Relaxed structures from a DFT study of F on O's site next to a vacancy of O in HfSiO4 (I41/amd)

They can include metastable forms and reference structures, such as a clean host or a free molecule. Learned potentials proposed many of the starting structures, and made any amorphous part.

A periodic cell (FHf30O118Si30, charge +3), relaxed in HSE06:
179
Lattice="9.8859 3.2953 8.9375 3.2953 -9.8859 -8.9375 -3.2953 9.8859 -8.9375" pbc="T T T"
Hf 0.008 0.005 -17.846
O -0.014 1.207 -15.984
O 1.221 -3.268 -14.481
O 1.203 0.013 -13.832
Hf 3.256 0.008 -13.41
Si -0.013 3.313 -13.426
O 3.298 -2.065 -12.984
O 3.333 2.08 -13.011
O -0.007 2.104 -12.351
O -0.005 4.523 -12.343
Si 3.296 -3.276 -11.906
Si 3.347 3.291 -11.932
O 2.065 0.023 -11.508
O 4.48 0.001 -11.468
O -2.107 6.616 -11.527
O 4.594 3.31 -10.887
O 2.082 -3.281 -10.827
O 4.517 -3.277 -10.839
O 2.133 3.291 -10.85
Hf 0.012 3.318 -10.456
Si 3.293 -6.586 -10.428
Si 3.251 0.009 -10.409
Hf 6.579 3.2 -10.293
O 6.562 -1.257 -9.984
O 6.575 1.147 -9.954
O 0.001 1.25 -10.041
O 0.006 5.392 -10.022
O 3.319 -7.808 -9.361
O 3.288 -5.375 -9.354
O 3.31 5.374 -9.357
O 3.269 -1.203 -9.337
O 3.307 1.225 -9.344
Si -0.006 0.043 -8.975
Hf 3.301 -3.293 -8.932
Si 6.59 -0.068 -8.876
Hf 3.273 3.302 -8.935
Si 0.002 6.599 -8.935
O 1.207 -3.276 -8.505
O 5.383 -3.313 -8.515
O 1.212 3.333 -8.538
O 5.376 3.264 -8.502
O 7.786 3.258 -8.5
O 5.369 -6.603 -7.864
O 1.217 0.051 -7.896
O -1.217 6.606 -7.869
O 1.217 6.599 -7.86
O 5.375 -0.045 -7.825
O 7.81 -0.05 -7.832
Hf 3.289 -6.59 -7.465
Si -0.006 3.356 -7.472
Hf 3.299 6.575 -7.451
Si 6.601 -3.31 -7.443
Hf 3.32 -0.004 -7.446
Si 6.58 3.256 -7.408
O 3.291 -4.509 -7.036
O 3.305 -2.082 -7.027
O 3.275 2.074 -7.029
O 9.886 2.081 -7.045
O 3.296 4.501 -7.04
O 6.604 -4.521 -6.369
O 6.615 -2.105 -6.355
O -0.004 2.133 -6.402
O -0.015 4.538 -6.366
O 6.583 4.479 -6.362
O 0.004 8.685 -6.369
O 6.58 2.046 -6.35
Hf 0.072 0.107 -6.099
Hf 6.561 -6.592 -5.976
Si 3.329 -3.299 -5.964
Si 3.294 3.29 -5.959
Si 9.872 3.294 -5.965
Hf 6.59 6.538 -6.001
Hf 0.007 6.615 -5.955
Hf 6.596 -0.027 -5.919
O 4.497 -6.584 -5.558
O 4.52 6.577 -5.561
O 8.659 6.609 -5.569
O 2.059 -0.046 -5.528
O 4.499 -0.003 -5.536
O 8.682 0.016 -5.534
O 2.091 6.595 -5.544
O 2.111 -3.3 -4.874
O 4.524 -3.3 -4.875
O 2.077 3.3 -4.888
O 4.502 3.285 -4.88
O 8.662 3.294 -4.889
O 8.71 -3.353 -4.83
O 2.098 9.86 -4.818
Hf 6.598 -3.311 -4.466
Si 3.292 -0.01 -4.464
Si 9.896 0.07 -4.475
Hf 0.017 3.341 -4.468
Hf 6.582 3.275 -4.451
Si 3.309 6.579 -4.48
O 6.624 -5.384 -4.068
O 0.021 1.2 -4.113
O 6.588 5.363 -4.07
O 6.586 7.772 -4.071
O 6.612 -1.225 -4.042
O 6.597 1.199 -4.037
O -0.01 5.395 -4.045
O 3.289 -1.223 -3.392
O 9.901 -1.143 -3.381
O 3.273 1.202 -3.393
O 9.89 1.253 -3.381
O 3.296 5.38 -3.392
O 3.348 7.819 -3.424
Hf 3.337 -3.292 -2.956
Hf 9.889 -3.096 -2.988
Si 6.604 -0.012 -2.966
Hf 3.293 3.283 -2.987
Hf 9.868 3.33 -2.997
Si 6.59 6.555 -2.98
Hf 3.199 9.788 -2.846
O 5.4 -3.294 -2.56
O 7.825 -3.277 -2.56
O 11.96 -3.296 -2.568
O 1.199 3.292 -2.581
O 5.369 3.289 -2.561
O 7.797 3.307 -2.565
O 5.35 9.809 -2.609
O 1.174 -0.053 -1.939
O 5.384 -0.011 -1.897
O 7.814 -0.006 -1.883
O 5.378 6.58 -1.907
O 7.806 6.593 -1.914
Si 6.611 -3.288 -1.481
Hf 3.302 -0.008 -1.5
Hf 9.894 0.058 -1.451
Si 6.585 3.3 -1.49
Hf 3.301 6.532 -1.478
Si 6.554 9.882 -1.504
O 9.87 -4.531 -1.23
O 3.295 -2.082 -1.082
O 9.884 -2.073 -1.074
O 3.277 2.063 -1.085
O 9.889 2.113 -1.082
O 3.274 4.485 -1.087
O 6.516 11.116 -0.454
O 6.604 -2.081 -0.392
O 6.598 2.09 -0.412
O 6.583 4.512 -0.411
O 6.588 8.681 -0.415
Si 9.88 -3.352 -0.064
Hf 6.587 0.008 -0.015
Si 3.279 3.274 -0.01
Hf 6.597 6.595 -0.005
O 2.077 -0.006 0.397
O 4.506 -0.025 0.405
O 4.515 6.571 0.413
O 8.672 6.625 0.395
O 8.666 0.072 0.456
O 8.68 -3.358 1.032
O 11.089 -3.365 1.022
O 4.497 3.297 1.051
O 8.68 3.336 1.051
Si 3.291 -0.001 1.477
Si 9.89 0.038 1.518
Hf 6.557 3.312 1.471
Hf 6.597 9.874 1.495
O 6.448 1.24 1.885
O 6.615 5.349 1.92
O 6.599 7.782 1.934
O 6.654 -1.202 1.96
O 9.853 -1.202 2.582
O 3.304 1.21 2.555
O 9.952 1.232 2.632
Si 6.476 0.04 2.944
Si 6.603 6.553 2.993
O 7.865 3.138 3.339
F 5.333 3.317 3.301
O 7.782 0.437 3.988
O 7.796 6.534 4.103
Hf 10.017 -0.134 4.473
Si 7.843 2.051 4.488
O 9.455 2.085 5
O 6.759 2.092 5.645
Si 9.827 3.416 6.004
O 8.594 3.485 7.032

A periodic cell (FHf30O118Si30, charge +1), relaxed in HSE06:
179
Lattice="9.8859 3.2953 8.9375 3.2953 -9.8859 -8.9375 -3.2953 9.8859 -8.9375" pbc="T T T"
O 0.007 1.197 -15.965
Si 0.013 -0.023 -14.894
O 1.218 -3.306 -14.48
O 1.222 -0.011 -13.817
Hf 3.303 0.001 -13.403
Si 0.002 3.287 -13.39
O 3.296 -2.095 -12.991
O 3.301 2.082 -12.989
O 0.005 2.073 -12.323
O 0.001 4.502 -12.324
Si 3.296 -3.311 -11.923
Hf 0.015 -0.007 -11.912
Si 3.298 3.294 -11.911
O 2.091 0 -11.498
O 4.513 0.001 -11.499
O -2.081 6.603 -11.517
O 2.086 -3.315 -10.839
O 4.499 -3.329 -10.832
O 2.086 3.292 -10.835
O 4.51 3.298 -10.834
Si 3.302 0.006 -10.424
Hf 0.001 3.293 -10.427
Hf 6.589 3.297 -10.426
Si 3.138 -6.336 -10.232
O 6.585 -1.211 -10.012
O 0.004 1.209 -10.009
O 6.593 1.216 -10.013
O -0.002 5.38 -10.019
O 3.298 -1.219 -9.354
O 3.268 -7.704 -9.333
O 3.299 1.209 -9.336
O 3.29 5.377 -9.344
Hf 3.289 -3.264 -8.961
Si 0.004 -0.003 -8.935
Si 6.589 0.004 -8.937
Hf 3.292 3.297 -8.926
Si -0.002 6.592 -8.943
O 1.217 -3.31 -8.531
O 5.367 -3.319 -8.534
O 1.207 3.297 -8.526
O 5.374 3.3 -8.515
O 7.805 3.304 -8.525
O 5.355 -6.562 -7.875
O 1.215 -0.004 -7.857
O 5.375 0.004 -7.861
O 7.802 0.003 -7.863
O -1.213 6.594 -7.864
O 1.208 6.591 -7.861
Si 6.581 -3.3 -7.453
Si -0.01 3.297 -7.463
Hf 3.293 -6.638 -7.386
Hf 3.296 0.005 -7.434
Si 6.593 3.299 -7.449
Hf 3.289 6.589 -7.445
O 3.293 -4.529 -7.121
O 3.293 -2.1 -7.054
O 3.264 2.086 -7.006
O 9.893 2.077 -7.044
O 3.263 4.506 -7.008
O 6.592 -4.512 -6.376
O 6.578 -2.086 -6.38
O -0.014 2.089 -6.378
O 6.595 2.086 -6.372
O -0.016 4.504 -6.378
O 6.603 4.511 -6.371
O 0 8.679 -6.373
Hf 6.601 -6.588 -5.951
Si 3.292 -3.33 -5.995
Hf 0.002 -0.005 -5.962
Hf 6.593 -0.003 -5.961
Hf 0 6.602 -5.969
Hf 6.58 6.597 -5.951
Si 3.261 3.297 -5.926
O 4.507 -6.598 -5.535
O 2.082 -0.001 -5.542
O 4.506 0 -5.545
O 8.675 0.001 -5.547
O 2.078 6.592 -5.542
O 4.503 6.588 -5.541
O 8.676 6.582 -5.532
O 2.083 -3.331 -4.913
O 4.501 -3.332 -4.912
O 8.661 -3.294 -4.88
O 4.504 3.297 -4.873
O 8.685 3.285 -4.884
O 2.085 9.886 -4.881
O 2.067 3.295 -4.805
Hf 6.582 -3.298 -4.473
Si 3.295 0.001 -4.467
Si 9.887 -0.005 -4.471
Hf -0.066 3.299 -4.527
Hf 6.618 3.294 -4.485
Si 3.29 6.588 -4.467
O 6.592 -5.381 -4.055
O 6.584 -1.214 -4.06
O 6.59 1.214 -4.057
O 6.589 5.376 -4.055
O 6.588 7.805 -4.059
O 0.023 1.254 -4.043
O 0.026 5.353 -4.05
O 9.891 -5.371 -3.392
O 3.292 -1.214 -3.397
O 9.884 -1.218 -3.394
O 3.296 1.219 -3.391
O 9.892 1.206 -3.391
O 3.294 5.371 -3.39
O 3.287 7.798 -3.387
Hf 3.294 -3.301 -2.991
Hf 9.881 -3.294 -2.972
Si 0.002 0.03 -2.979
Si 6.587 -0.001 -2.983
Hf 3.406 3.296 -2.971
Si 6.592 6.592 -2.982
Hf 3.3 9.891 -2.98
O 5.376 -3.298 -2.573
O 7.804 -3.298 -2.56
O 12.011 -3.251 -2.576
O 5.41 3.295 -2.57
O 7.821 3.293 -2.569
O 5.381 9.894 -2.57
F 1.212 3.351 -2.413
O 1.211 0.034 -1.898
O 5.375 0.004 -1.905
O 7.8 -0.005 -1.906
O 5.378 6.59 -1.906
O 7.803 6.592 -1.907
Si 6.586 -3.299 -1.489
Hf 3.297 -0.006 -1.487
Hf 9.874 0 -1.494
Si 6.623 3.295 -1.484
Hf 3.303 6.599 -1.49
Si 6.595 9.9 -1.496
O 9.898 -4.503 -1.073
O 3.293 -2.081 -1.08
O 9.897 -2.085 -1.074
O 3.291 2.095 -1.09
O 9.896 2.078 -1.073
O 3.302 4.502 -1.09
O 6.585 -2.085 -0.414
O 6.598 2.082 -0.415
O 6.596 4.509 -0.416
O 6.594 8.685 -0.421
O 6.594 11.117 -0.424
Si 9.886 -3.295 0.008
Hf -0.002 0.021 -0.015
Hf 6.589 -0.004 0
Si 3.286 3.299 0.001
Hf 6.585 6.597 -0.008
O 2.079 0.017 0.411
O 4.504 0.006 0.411
O 8.676 0 0.409
O 4.497 6.592 0.405
O 8.664 6.592 0.406
O 8.674 -3.302 1.081
O 11.108 -3.271 1.079
O 4.498 3.289 1.076
O 8.675 3.292 1.077
Si 3.292 0.008 1.489
Si 9.887 -0.003 1.486
Hf 6.59 3.294 1.489
Hf 6.59 9.888 1.482
O 6.59 -1.214 1.902
O 6.591 1.213 1.902
O 6.574 5.378 1.896
O 6.577 7.804 1.895
O 9.879 -1.213 2.563
O 3.289 1.22 2.566
O 9.891 1.212 2.562
Si 6.592 0 2.978
Si 6.56 6.591 2.967
O 5.383 3.296 3.393
O 7.809 3.308 3.394
O 7.782 6.589 4.04
O 7.805 0.001 4.054
Hf 9.886 0.007 4.465
Si 6.595 3.301 4.47
O 9.887 2.109 4.881
O 6.596 2.089 5.546
O 8.677 3.322 7.036

A periodic cell (FHf30O118Si30, charge -1), relaxed in HSE06:
179
Lattice="9.8859 3.2953 8.9375 3.2953 -9.8859 -8.9375 -3.2953 9.8859 -8.9375" pbc="T T T"
O 0 1.223 -15.971
Si 0 0.008 -14.898
O 1.214 -3.296 -14.476
O 1.212 0.013 -13.816
Hf 3.294 0.011 -13.403
Si 0.014 3.278 -13.413
O 3.288 -2.064 -12.986
O 3.305 2.087 -12.995
O 0.004 2.071 -12.331
O 0.047 4.484 -12.336
Si 3.285 -3.274 -11.91
Si 3.314 3.295 -11.913
O 2.074 0.003 -11.496
O 4.493 -0.001 -11.504
O -2.001 6.297 -11.488
O 2.072 -3.288 -10.834
O 4.496 -3.303 -10.836
O 2.099 3.284 -10.84
O 4.526 3.287 -10.841
Si 3.295 -6.601 -10.448
Si 3.289 -0.005 -10.423
Hf 0.009 3.291 -10.431
Hf 6.646 3.277 -10.436
O 6.511 -1.243 -9.99
O -0.002 1.212 -10
O 6.598 1.186 -10.017
O 0.075 5.352 -9.993
O 3.297 -7.813 -9.378
O 3.287 -5.388 -9.363
O 3.305 5.38 -9.352
O 3.291 -1.22 -9.349
O 3.292 1.206 -9.346
Hf 3.287 -3.303 -8.931
Si 6.571 -0.019 -8.933
Hf 3.312 3.292 -8.944
Si 0.013 6.576 -8.937
O 1.204 -3.262 -8.499
O 5.368 -3.322 -8.516
O 1.224 3.287 -8.525
O 5.386 3.284 -8.523
O 7.81 3.31 -8.523
O 5.378 -6.588 -7.866
O 1.213 -0.017 -7.853
O 5.36 0.009 -7.852
O -1.192 6.579 -7.854
O 1.226 6.613 -7.861
O 7.775 -0.02 -7.849
Hf 3.298 -6.602 -7.458
Si 6.589 -3.298 -7.451
Si 0.003 3.304 -7.462
Hf 3.284 -0.003 -7.441
Si 6.596 3.295 -7.448
Hf 3.299 6.595 -7.449
O 3.281 -4.513 -7.034
O 3.297 -2.086 -7.028
O 3.296 2.079 -7.034
O 9.886 2.086 -7.016
O 3.307 4.507 -7.039
O 6.603 -4.51 -6.374
O 6.577 -2.088 -6.371
O -0.008 2.101 -6.384
O 6.599 2.083 -6.37
O 0.011 4.525 -6.386
O 6.589 4.507 -6.371
O -0.011 8.686 -6.372
Hf 6.602 -6.587 -5.96
Si 3.287 -3.301 -5.955
Hf 6.588 0 -5.957
Si 3.3 3.295 -5.964
Hf -0.011 6.614 -5.968
Hf 6.594 6.594 -5.965
Hf -0.004 0.019 -5.897
O 4.519 -6.602 -5.553
O 2.075 6.58 -5.553
O 2.065 0.005 -5.522
O 4.495 -0.004 -5.536
O 8.661 -0.004 -5.538
O 4.501 6.587 -5.548
O 8.682 6.584 -5.545
O 2.071 -3.285 -4.883
O 4.507 -3.317 -4.889
O 8.674 -3.29 -4.887
O 2.083 3.304 -4.894
O 4.508 3.284 -4.883
O 8.674 3.304 -4.878
O 2.081 9.878 -4.888
Hf 6.589 -3.295 -4.467
Si 3.284 -0.012 -4.457
Si 9.88 0 -4.473
Hf 6.593 3.295 -4.466
Hf -0.001 3.367 -4.499
Si 3.284 6.575 -4.475
O 6.603 -5.378 -4.053
O 6.588 -1.214 -4.051
F -0.001 1.347 -4.128
O -0.006 5.41 -4.06
O 6.588 5.372 -4.054
O 6.59 7.776 -4.104
O 6.582 1.212 -4.049
O 9.896 -5.379 -3.389
O 3.29 -1.237 -3.4
O 9.88 -1.208 -3.387
O 3.284 1.202 -3.386
O 9.88 1.213 -3.392
O 3.294 5.363 -3.4
O 3.25 7.78 -3.398
Hf 3.295 -3.332 -2.975
Hf 9.892 -3.294 -2.985
Si 6.578 -0.001 -2.972
Hf 3.293 3.283 -2.981
Hf 9.881 3.292 -2.975
Si 6.59 6.596 -2.989
Hf 3.293 9.853 -2.975
O 5.394 -3.297 -2.569
O 7.815 -3.292 -2.563
O 11.971 -3.279 -2.589
O 1.21 3.31 -2.588
O 5.375 3.301 -2.564
O 7.799 3.301 -2.563
O 5.292 9.591 -2.551
O 1.207 -0.17 -1.924
O 5.365 -0.009 -1.9
O 7.794 0.006 -1.895
O 5.373 6.6 -1.918
O 7.808 6.599 -1.919
Si 6.588 10.047 -1.611
Si 6.601 -3.292 -1.489
Hf 3.242 -0.022 -1.499
Hf 9.875 0.009 -1.477
Si 6.586 3.319 -1.484
Hf 3.29 6.586 -1.493
O 9.909 -4.507 -1.082
O 3.284 -2.107 -1.082
O 9.888 -2.075 -1.068
O 3.279 2.076 -1.08
O 9.881 2.088 -1.074
O 3.295 4.502 -1.08
O 6.602 -2.078 -0.412
O 6.582 2.099 -0.414
O 6.59 4.536 -0.417
O 6.588 8.751 -0.44
O 6.586 11.091 -0.315
Si 9.893 -3.298 -0.004
Hf 6.579 0.013 0.002
Si 3.294 3.29 -0.005
Si 9.883 3.293 0.015
Hf 6.59 6.686 -0.032
O 2.077 0.018 0.414
O 4.504 -0.007 0.416
O 8.67 0.04 0.437
O 4.502 6.603 0.405
O 8.677 6.616 0.4
O 8.678 -3.302 1.071
O 11.103 -3.299 1.074
O 4.507 3.294 1.072
O 8.668 3.281 1.083
Hf 6.584 9.888 1.449
Si 3.292 0.01 1.486
Si 9.879 0.033 1.527
Hf 6.597 3.321 1.483
O 6.599 -1.204 1.906
O 6.581 1.226 1.906
O 6.593 5.387 1.9
O 6.583 7.81 1.889
O 9.881 -1.211 2.559
O 3.299 1.221 2.564
O 9.883 1.227 2.648
Si 6.594 0.012 2.98
Si 6.586 6.599 2.967
O 5.39 3.302 3.395
O 7.819 3.306 3.414
O 7.801 6.616 4.041
O 7.81 0.021 4.054
Hf 9.883 -0.024 4.537
Si 6.601 3.292 4.478
O 6.594 2.066 5.537
Si 9.885 2.368 6.062
O 8.679 3.128 7.013
Hf 9.886 3.284 8.898

A periodic cell (FHf30O118Si30, charge +3), relaxed in DD-r2SCAN (26.9% exact exchange):
179
Lattice="9.8282 3.2761 8.9057 3.2761 -9.8282 -8.9057 -3.2761 9.8282 -8.9057" pbc="T T T"
Hf 0.007 0.003 -17.784
O -0.015 1.2 -15.923
O 1.215 -3.251 -14.425
O 1.197 0.01 -13.787
Hf 3.237 0.005 -13.362
Si -0.013 3.291 -13.378
O 3.315 2.064 -12.961
O 3.279 -2.054 -12.934
O -0.007 2.088 -12.311
O -0.006 4.497 -12.303
Si 3.276 -3.26 -11.864
Si 3.326 3.269 -11.89
O 2.049 0.021 -11.464
O -2.095 6.579 -11.484
O 4.453 -0.001 -11.424
O 4.565 3.289 -10.851
O 2.069 -3.266 -10.793
O 4.492 -3.259 -10.805
O 2.117 3.269 -10.816
Si 3.275 -6.55 -10.392
Si 3.23 0.006 -10.372
Hf 0.011 3.296 -10.419
Hf 6.541 3.18 -10.259
O 0 1.241 -10.001
O 0.004 5.357 -9.983
O 6.524 -1.254 -9.947
O 6.537 1.139 -9.916
O 3.301 -7.766 -9.332
O 3.269 -5.345 -9.325
O 3.248 -1.201 -9.308
O 3.287 1.217 -9.316
O 3.291 5.339 -9.328
Hf 3.282 -3.276 -8.901
Si -0.006 0.04 -8.943
Hf 3.255 3.28 -8.904
Si 0.001 6.558 -8.904
Si 6.552 -0.071 -8.847
O 1.201 -3.261 -8.47
O 5.35 -3.296 -8.481
O 5.343 3.243 -8.469
O 7.743 3.238 -8.468
O 1.206 3.312 -8.505
O 1.211 0.049 -7.871
O 5.337 -6.567 -7.839
O 7.766 -0.053 -7.809
O 5.343 -0.047 -7.803
O -1.212 6.566 -7.845
O 1.211 6.558 -7.837
Hf 3.27 -6.554 -7.438
Si 6.562 -3.293 -7.417
Hf 3.3 -0.007 -7.42
Si 6.542 3.235 -7.383
Si -0.007 3.335 -7.446
Hf 3.28 6.534 -7.425
O 3.271 -4.487 -7.007
O 3.285 -2.07 -6.999
O 3.255 2.057 -7
O 9.827 2.065 -7.017
O 3.277 4.473 -7.012
O 6.567 -4.498 -6.35
O -0.005 2.118 -6.384
O 0.005 8.631 -6.35
O 6.576 -2.094 -6.337
O 6.542 2.03 -6.333
O -0.017 4.511 -6.347
O 6.545 4.452 -6.344
Hf 0.072 0.105 -6.078
Hf 6.524 -6.557 -5.953
Hf 6.551 6.499 -5.98
Si 3.308 -3.281 -5.943
Hf 6.557 -0.029 -5.9
Si 3.275 3.268 -5.938
Si 9.814 3.272 -5.944
Hf 0.006 6.575 -5.933
O 4.473 -6.549 -5.534
O 2.046 -0.05 -5.504
O 4.474 -0.005 -5.514
O 8.629 0.013 -5.511
O 4.495 6.533 -5.538
O 2.077 6.554 -5.521
O 8.607 6.57 -5.545
O 2.095 -3.281 -4.862
O 4.498 -3.283 -4.862
O 2.063 3.279 -4.875
O 4.477 3.263 -4.867
O 8.61 3.271 -4.876
O 8.657 -3.337 -4.818
O 2.084 9.799 -4.803
Hf 6.559 -3.294 -4.451
Si 9.838 0.065 -4.459
Hf 0.017 3.318 -4.453
Si 3.29 6.537 -4.464
Si 3.274 -0.013 -4.448
Hf 6.543 3.254 -4.436
O 6.584 -5.353 -4.05
O 0.025 1.191 -4.097
O 6.55 5.328 -4.052
O 6.546 7.727 -4.053
O 6.573 -1.222 -4.025
O 6.558 1.191 -4.019
O -0.011 5.359 -4.027
O 3.272 -1.22 -3.384
O 9.843 -1.143 -3.374
O 3.254 1.194 -3.385
O 9.832 1.243 -3.372
O 3.276 5.344 -3.383
O 3.331 7.772 -3.418
Hf 9.831 -3.087 -2.979
Si 6.565 -0.014 -2.956
Hf 3.274 3.262 -2.976
Hf 9.81 3.307 -2.986
Si 6.551 6.515 -2.97
Hf 3.315 -3.275 -2.947
Hf 3.179 9.729 -2.837
O 11.889 -3.282 -2.555
O 1.194 3.269 -2.569
O 7.752 3.284 -2.552
O 5.315 9.752 -2.596
O 5.366 -3.277 -2.548
O 7.78 -3.261 -2.548
O 5.336 3.267 -2.548
O 1.171 -0.058 -1.937
O 5.351 -0.013 -1.895
O 7.77 -0.009 -1.881
O 5.345 6.539 -1.905
O 7.762 6.553 -1.913
Si 6.571 -3.271 -1.476
Hf 3.283 -0.011 -1.494
Si 6.546 3.278 -1.484
Hf 3.282 6.491 -1.473
Si 6.514 9.823 -1.499
Hf 9.836 0.053 -1.448
O 9.812 -4.509 -1.221
O 3.275 -2.07 -1.075
O 9.826 -2.063 -1.069
O 3.259 2.047 -1.076
O 9.831 2.096 -1.074
O 3.255 4.457 -1.078
O 6.475 11.051 -0.457
O 6.565 -2.07 -0.395
O 6.56 2.073 -0.414
O 6.545 4.485 -0.414
O 6.55 8.627 -0.419
Si 9.823 -3.334 -0.064
Hf 6.549 0.005 -0.016
Si 3.261 3.252 -0.008
Hf 6.558 6.554 -0.006
O 2.063 -0.008 0.4
O 4.482 -0.029 0.408
O 4.49 6.532 0.415
O 8.619 6.585 0.397
O 8.613 0.069 0.457
O 8.627 -3.34 1.024
O 11.026 -3.346 1.014
O 4.474 3.275 1.047
O 8.627 3.313 1.043
Si 3.271 -0.003 1.472
Si 9.831 0.035 1.512
Hf 6.521 3.29 1.468
Hf 6.558 9.814 1.49
O 6.411 1.229 1.884
O 6.575 5.315 1.915
O 6.56 7.737 1.931
O 6.617 -1.202 1.958
O 3.287 1.202 2.542
O 9.792 -1.197 2.57
O 9.89 1.226 2.618
Si 6.44 0.035 2.934
Si 6.564 6.513 2.982
O 7.817 3.122 3.329
F 5.305 3.292 3.294
O 7.736 0.434 3.973
O 7.752 6.491 4.084
Hf 9.953 -0.132 4.456
Si 7.793 2.04 4.47
O 9.396 2.071 4.981
O 6.716 2.08 5.622
Si 9.774 3.392 5.98
O 8.545 3.463 7

A periodic cell (FHf30O118Si30, charge +1), relaxed in DD-r2SCAN (26.9% exact exchange):
179
Lattice="9.8282 3.2761 8.9057 3.2761 -9.8282 -8.9057 -3.2761 9.8282 -8.9057" pbc="T T T"
O 0.005 1.19 -15.904
Si 0.011 -0.024 -14.84
O 1.212 -3.288 -14.423
O 1.215 -0.011 -13.771
Hf 3.282 0.001 -13.354
Si 0.001 3.268 -13.341
O 3.275 -2.08 -12.941
O 3.28 2.068 -12.938
O 0.003 2.059 -12.282
O 0 4.477 -12.283
Si 3.276 -3.289 -11.881
Hf 0.013 -0.007 -11.868
Si 3.278 3.275 -11.868
O 2.076 -0.001 -11.452
O 4.487 0 -11.453
O -2.069 6.564 -11.471
O 2.071 -3.295 -10.805
O 4.474 -3.306 -10.797
O 2.07 3.272 -10.799
O 4.484 3.278 -10.798
Si 3.282 0.004 -10.385
Hf -0.001 3.274 -10.388
Hf 6.55 3.278 -10.388
Si 3.127 -6.3 -10.199
O 6.545 -1.206 -9.971
O 0.003 1.204 -9.969
O 6.554 1.211 -9.972
O -0.003 5.346 -9.978
O 3.253 -7.658 -9.304
O 3.277 -1.216 -9.324
O 3.279 1.202 -9.306
O 3.27 5.343 -9.314
Hf 3.268 -3.251 -8.93
Si 0.002 -0.003 -8.902
Si 6.549 0.004 -8.904
Hf 3.272 3.276 -8.893
Si -0.004 6.553 -8.91
O 1.211 -3.292 -8.496
O 5.333 -3.301 -8.498
O 1.2 3.277 -8.491
O 5.34 3.281 -8.48
O 7.761 3.285 -8.49
O 5.323 -6.525 -7.847
O 1.208 -0.004 -7.832
O 5.341 0.003 -7.836
O 7.757 0.002 -7.838
O -1.209 6.555 -7.839
O 1.201 6.552 -7.836
Hf 3.273 -6.6 -7.358
Si 6.541 -3.282 -7.425
Hf 3.276 0.003 -7.408
Si -0.011 3.277 -7.435
Si 6.553 3.279 -7.421
Hf 3.269 6.55 -7.418
O 3.273 -4.505 -7.089
O 3.273 -2.088 -7.024
O 3.244 2.071 -6.976
O 9.834 2.063 -7.014
O 3.243 4.48 -6.978
O 6.553 -4.487 -6.356
O 6.538 -2.072 -6.361
O -0.014 2.075 -6.358
O 6.555 2.072 -6.352
O -0.016 4.48 -6.357
O 6.562 4.486 -6.351
O -0.001 8.626 -6.354
Si 3.272 -3.31 -5.972
Hf 6.561 -6.549 -5.928
Hf 0.002 -0.006 -5.94
Hf 6.553 -0.003 -5.939
Si 3.241 3.276 -5.904
Hf -0.001 6.563 -5.947
Hf 6.54 6.558 -5.929
O 4.481 -6.56 -5.51
O 2.067 -0.002 -5.517
O 4.48 -0.001 -5.52
O 8.622 0 -5.522
O 4.477 6.549 -5.516
O 8.622 6.544 -5.507
O 2.063 6.554 -5.518
O 2.068 -3.311 -4.898
O 4.475 -3.313 -4.897
O 8.607 -3.274 -4.865
O 4.478 3.277 -4.858
O 8.631 3.266 -4.87
O 2.07 9.828 -4.867
O 2.053 3.275 -4.791
Hf 6.543 -3.279 -4.455
Si 9.828 -0.006 -4.454
Hf -0.065 3.28 -4.509
Hf 6.577 3.275 -4.467
Si 3.274 0 -4.45
Si 3.269 6.55 -4.45
O 6.553 -5.348 -4.035
O 6.545 -1.209 -4.04
O 0.024 1.248 -4.023
O 6.55 1.209 -4.037
O 0.027 5.321 -4.029
O 6.549 5.343 -4.035
O 6.548 7.761 -4.039
O 9.832 -5.338 -3.383
O 3.271 -1.209 -3.387
O 9.826 -1.213 -3.384
O 3.274 1.213 -3.382
O 9.833 1.2 -3.382
O 3.271 5.337 -3.381
O 3.267 7.754 -3.378
Hf 3.274 -3.282 -2.979
Hf 9.823 -3.275 -2.959
Si 0.001 0.029 -2.967
Si 6.547 -0.001 -2.971
Hf 3.38 3.276 -2.959
Si 6.552 6.554 -2.97
Hf 3.279 9.833 -2.969
O 5.342 -3.279 -2.559
O 11.942 -3.23 -2.562
O 5.374 3.275 -2.555
O 7.775 3.273 -2.555
O 5.346 9.836 -2.556
O 7.759 -3.279 -2.546
F 1.207 3.329 -2.406
O 1.205 0.033 -1.894
O 5.341 0.005 -1.902
O 7.755 -0.005 -1.902
O 5.343 6.551 -1.902
O 7.757 6.554 -1.903
Si 6.547 -3.28 -1.483
Hf 3.276 -0.006 -1.481
Hf 9.815 0 -1.487
Si 6.582 3.276 -1.477
Hf 3.282 6.561 -1.484
Si 6.555 9.843 -1.489
O 9.841 -4.478 -1.065
O 3.272 -2.067 -1.071
O 9.838 -2.072 -1.065
O 3.267 2.081 -1.082
O 9.836 2.064 -1.064
O 3.278 4.477 -1.081
O 6.546 -2.072 -0.415
O 6.559 2.068 -0.416
O 6.557 4.485 -0.417
O 6.554 8.633 -0.422
O 6.554 11.054 -0.425
Si 9.826 -3.276 0.009
Hf -0.003 0.022 -0.014
Hf 6.549 -0.004 0.001
Si 3.265 3.279 0.003
Hf 6.545 6.559 -0.006
O 2.064 0.017 0.415
O 4.478 0.007 0.415
O 8.622 0 0.412
O 4.471 6.553 0.409
O 8.611 6.553 0.41
O 8.62 -3.284 1.075
O 11.043 -3.254 1.072
O 4.473 3.27 1.068
O 8.622 3.273 1.07
Si 3.272 0.008 1.485
Si 9.829 -0.004 1.481
Hf 6.551 3.275 1.485
Hf 6.55 9.83 1.478
O 6.55 -1.209 1.9
O 6.552 1.207 1.901
O 6.534 5.345 1.895
O 6.537 7.76 1.894
O 9.833 1.206 2.55
O 9.82 -1.208 2.551
O 3.268 1.214 2.554
Si 6.552 -0.001 2.969
Si 6.521 6.552 2.959
O 5.349 3.277 3.385
O 7.764 3.289 3.388
O 7.76 0.001 4.037
O 7.736 6.55 4.025
Hf 9.827 0.007 4.451
Si 6.556 3.281 4.455
O 9.828 2.095 4.869
O 6.556 2.075 5.524
O 8.623 3.304 7.008
